Relaxed point defects in Ag2CdGeS4 (I-4)

Each is one defect in a periodic cell, named by the atoms that it adds and removes. Nearby atoms may have rearranged, and its site needn't be the most stable one. Unless it was free, the lattice is the bulk crystal's, which may come from another functional.

One S vacancy (Ag12Cd6Ge6S23, charge +2), relaxed in r2SCAN+rVV10:
47
Lattice="2.8843 -8.6528 -5.4554 2.8843 8.6528 -5.4554 8.6528 -2.8843 5.4554" pbc="T T T"
Ag 5.659 -3.37 -8.051
Cd 8.911 -0.514 -7.654
Ag 5.312 3.159 -7.737
S 6.891 -1.513 -6.715
S 4.448 1.152 -6.746
S 4.152 -4.542 -6.447
Ge 6.188 -5.156 -6.006
Ag 2.998 2.92 -5.59
Ag 8.782 -2.828 -5.478
Ge 5.773 -0.051 -5.435
S 7.22 1.229 -4.345
S 7.145 -4.419 -4.195
S 10.325 -1.291 -4.167
S 4.516 4.447 -4.164
S 12.874 -4.72 -4.056
S 4.441 -1.207 -4.079
Cd 6.008 2.819 -2.86
Ag 8.66 -5.859 -2.777
Cd 11.524 -3.021 -2.774
Cd 5.726 -2.878 -2.745
Ag 8.666 -0.044 -2.737
Ag 2.786 0.12 -2.709
S 4.201 1.7 -1.375
S 9.828 -4.201 -1.327
S 7.319 -1.563 -1.309
S 9.981 1.555 -1.32
S 7.429 4.185 -1.267
S 10.033 -9.923 -1.218
S 7.399 -7.364 -1.219
S 4.172 -4.152 -1.209
S 1.583 -1.482 -1.214
Ag 11.111 5.414 -0.243
Ag 5.758 0.022 -0.084
Ag 5.871 -5.68 0.001
Ge 2.866 -2.822 0.03
Ge 8.614 -2.847 -0.037
Ge 8.676 2.802 -0.021
Ge 8.745 -8.62 0.067
Ag 11.439 -5.466 0.113
S 10.005 -1.544 1.131
S 4.179 -1.457 1.22
S 7.3 1.538 1.188
S 10.046 -7.273 1.274
S 7.32 -4.082 1.297
Cd 8.648 -0.056 2.595
Cd 8.658 -5.684 2.719
Ag 5.727 -2.732 2.75

One S vacancy (Ag12Cd6Ge6S23), relaxed in r2SCAN+rVV10:
47
Lattice="2.8843 -8.6528 -5.4554 2.8843 8.6528 -5.4554 8.6528 -2.8843 5.4554" pbc="T T T"
Ag 5.338 3.188 -7.885
Ag 5.887 -3.029 -7.766
S 7.142 -0.989 -6.992
S 4.389 1.254 -6.768
S 4.574 -4.732 -6.49
Ag 8.493 -2.76 -5.715
Ag 3.067 -2.948 -5.516
Ge 11.495 -0.009 -5.502
Ge 5.822 0.068 -5.53
Ag 2.901 2.887 -5.457
Ge 5.741 5.82 -5.409
Ge 5.83 -6.091 -5.114
S 7.189 -4.455 -4.265
S 4.605 -1.314 -4.269
S 10.184 -1.334 -4.277
S 7.063 1.399 -4.239
S 4.422 4.503 -4.169
S 12.855 -4.711 -4.007
Cd 5.56 -8.096 -3.231
Cd 11.469 -2.952 -2.822
Cd 5.875 -2.937 -2.761
Ag 3.049 -0.012 -2.761
Ag 8.63 0.043 -2.819
Ag 8.668 -5.724 -2.708
Cd 5.73 2.915 -2.661
S 7.328 -7.402 -1.371
S 7.438 -1.591 -1.29
S 1.602 -1.503 -1.263
S 9.953 1.551 -1.276
S 10.031 -9.944 -1.205
S 10.012 -4.239 -1.188
S 4.181 -4.128 -1.25
S 4.269 1.497 -1.186
S 7.401 4.189 -1.206
Ag 11.174 5.411 -0.188
Ag 5.853 -5.773 -0.036
Ge 8.697 -2.895 0.011
Ag 5.801 -0.15 0.017
Ge 8.634 2.798 0.044
S 9.921 -7.289 1.171
S 7.299 -4.12 1.266
S 10.015 -1.63 1.294
S 7.333 1.498 1.297
S 4.059 -1.502 1.367
Cd 8.626 -5.721 2.718
Ag 5.74 -2.78 2.778
Cd 8.768 0.016 2.759

One S vacancy (Ag12Cd6Ge6S23, charge -2), relaxed in r2SCAN+rVV10:
47
Lattice="2.8843 -8.6528 -5.4554 2.8843 8.6528 -5.4554 8.6528 -2.8843 5.4554" pbc="T T T"
Cd 7.841 -0.018 -8.714
Ag 5.869 -2.667 -8.264
S 4.537 -4.263 -6.832
S 4.621 1.349 -6.773
S 7.145 -1.322 -6.543
Ag 2.933 2.753 -5.476
Ge 5.792 5.677 -5.491
Ag 8.892 -2.89 -5.42
Ge 5.77 -0.008 -5.408
Ag 3.088 -8.41 -5.202
Ge 5.491 -5.579 -5.119
S 12.83 -4.423 -4.306
S 7.201 -4.263 -4.18
S 4.43 4.433 -4.209
S 10.323 -1.258 -4.134
S 4.395 -1.244 -4.132
S 7.029 1.353 -4.138
Ag 3.457 -6.325 -3.374
Cd 5.789 -2.852 -2.683
Cd 11.625 -2.891 -2.682
Ag 8.624 -0.001 -2.736
Ag 8.427 -5.759 -2.607
Ag 2.93 0.099 -2.577
Cd 5.591 2.824 -2.592
S 7.306 -7.602 -1.386
S 4.103 -4.306 -1.416
S 7.404 4.146 -1.373
S 9.941 -4.165 -1.255
S 10.076 -9.982 -1.23
S 1.583 -1.602 -1.225
S 9.975 1.542 -1.24
S 7.322 -1.516 -1.146
S 4.019 1.695 -1.005
Ag 5.792 -5.889 -0.219
Ge 8.712 -8.645 -0.027
Ag 11.539 -5.787 -0.039
Ge 8.646 -2.881 0.036
Ge 8.626 2.86 -0.011
Ag 5.586 -0.005 0.089
S 7.343 -4.272 1.221
S 10.107 -7.49 1.316
S 4.048 -1.639 1.348
S 9.937 -1.589 1.325
S 7.264 1.63 1.265
Cd 8.736 -5.836 2.713
Ag 5.851 -2.815 2.684
Cd 8.684 0.149 2.753

One S vacancy (Ag12Cd6Ge6S23, charge -1, atomic moments summing to 0.7 μB), relaxed in r2SCAN+rVV10:
47
Lattice="2.8843 -8.6528 -5.4554 2.8843 8.6528 -5.4554 8.6528 -2.8843 5.4554" pbc="T T T"
Cd 8.046 0.091 -8.626
Ag 5.867 -2.788 -8.19
S 4.682 1.384 -6.883
S 4.49 -4.346 -6.753
S 7.14 -1.291 -6.621
Ag 8.778 -2.892 -5.456
Ge 5.78 0.032 -5.456
Ag 2.98 2.755 -5.546
Ge 5.786 5.699 -5.469
Ag 3.097 -8.513 -5.166
Ge 5.504 -5.682 -5.172
S 12.847 -4.46 -4.203
S 7.087 -4.325 -4.193
S 10.268 -1.272 -4.161
S 4.402 -1.207 -4.194
S 7.035 1.361 -4.155
S 4.444 4.416 -4.207
Ag 3.492 -6.318 -3.415
Cd 11.584 -2.856 -2.683
Cd 5.749 -2.814 -2.695
Ag 8.626 0.024 -2.729
Ag 8.451 -5.748 -2.648
Ag 2.883 0.075 -2.618
Cd 5.622 2.825 -2.582
S 7.305 -7.558 -1.376
S 4.098 -4.263 -1.396
S 9.93 -4.165 -1.269
S 7.395 4.159 -1.315
S 10.075 -10.012 -1.183
S 1.571 -1.575 -1.194
S 7.322 -1.516 -1.177
S 9.981 1.559 -1.238
S 4.014 1.644 -1.031
Ag 5.786 -5.842 -0.179
Ge 8.689 -8.661 -0.022
Ag 11.496 -5.778 -0.006
Ge 8.639 -2.874 0.021
Ge 8.655 2.869 0.01
Ag 5.654 0.013 0.118
S 7.341 -4.242 1.237
S 10.086 -7.504 1.33
S 4.063 -1.603 1.35
S 9.962 -1.568 1.267
S 7.296 1.64 1.293
Cd 8.731 -5.817 2.713
Ag 5.828 -2.819 2.711
Cd 8.668 0.076 2.746

One S vacancy (Ag12Cd6Ge6S23, charge +1, atomic moments summing to 0.7 μB), loosely relaxed in r2SCAN+rVV10:
47
Lattice="2.8843 -8.6528 -5.4554 2.8843 8.6528 -5.4554 8.6528 -2.8843 5.4554" pbc="T T T"
Ag 5.494 -3.316 -8.121
Ag 5.343 3.138 -7.806
Cd 8.879 -0.53 -7.677
S 4.44 1.17 -6.769
S 6.855 -1.517 -6.74
S 4.207 -4.675 -6.29
Ge 6.437 -4.951 -6.165
Ag 3.005 2.941 -5.563
Ge 5.774 -0.038 -5.459
Ag 8.673 -2.919 -5.376
Ag 2.928 -2.628 -5.429
Ge 5.747 5.8 -5.42
S 7.228 1.253 -4.385
S 10.282 -1.313 -4.2
S 12.828 -4.632 -4.122
S 7.075 -4.523 -4.058
S 4.453 -1.162 -4.074
S 4.516 4.458 -4.138
Ag 8.702 -5.904 -2.768
Cd 5.755 -2.85 -2.766
Cd 5.91 2.704 -2.84
Cd 11.458 -3.013 -2.745
Ag 8.647 -0.041 -2.746
Ag 2.773 0.146 -2.685
S 10.016 -9.901 -1.262
S 9.837 -4.229 -1.263
S 7.325 -1.551 -1.274
S 4.201 1.628 -1.297
S 9.975 1.567 -1.321
S 7.355 4.159 -1.291
S 7.38 -7.386 -1.228
S 4.176 -4.139 -1.242
S 1.591 -1.514 -1.229
Ag 11.178 5.489 -0.27
Ag 5.772 0.067 -0.072
Ag 5.887 -5.641 -0.036
Ge 8.618 -2.843 -0.01
Ge 8.647 2.828 -0.047
Ge 8.731 -8.636 0.057
S 10.013 -1.535 1.141
S 10.025 -7.266 1.24
S 4.177 -1.466 1.206
S 7.373 1.523 1.219
S 7.318 -4.075 1.327
Cd 8.663 -5.702 2.711
Cd 8.781 0.015 2.677
Ag 5.689 -2.749 2.775
